Relaxed structures: Fm-3m VN(100) on Im-3m V(100)

1 cell of VN(100) on 1 of V(100), with [01-1] along [001]; the film is strained by +2.8% and +2.8% in the plane and −1.3% along its normal. The learned potential PET-MAD placed the film on the substrate, for up to three pairs of terminations. DFT then relaxed up to 6 Å on each side of the interface, with the rest of the substrate held and the rest of the film rigid, and the same atoms of each slab alone.

The interface (6 N and 14 V atoms), relaxed in r2SCAN+rVV10:
20
Lattice="2.9789 0 0 0 2.9789 0 0 0 35.84" pbc="T T F"
V 1.486 1.482 6.864
V 2.978 2.973 8.2
V 1.489 1.487 9.699
V 0 2.977 11.225
V 1.488 1.489 12.68
V 2.977 0.001 14.171
V 1.487 1.491 15.661
V 0.008 0.003 17.057
V 1.521 1.493 18.872
N 0.003 0.003 18.953
V 2.841 0.003 20.927
N 1.439 1.493 20.921
N 0.09 0.004 22.922
V 1.69 1.494 22.954
V 2.87 0.002 24.918
N 1.381 1.492 24.918
N 2.88 0.007 26.934
V 1.391 1.495 27.009
V 2.875 0.006 28.805
N 1.389 1.497 29.025

The strained slab of Fm-3m VN(100) alone (6 N and 6 V atoms), relaxed in r2SCAN+rVV10:
12
Lattice="2.9789 0 0 0 2.9789 0 0 0 24" pbc="T T F"
N 2.914 0.113 6.879
V 1.424 1.654 7.101
V 2.916 2.929 8.947
N 1.426 1.495 8.99
N 2.916 0.153 10.989
V 1.427 1.731 11.022
V 2.911 0.004 12.992
N 1.422 1.494 12.992
N 2.922 0.009 15.009
V 1.433 1.497 15.084
V 2.916 0.008 16.88
N 1.431 1.499 17.1
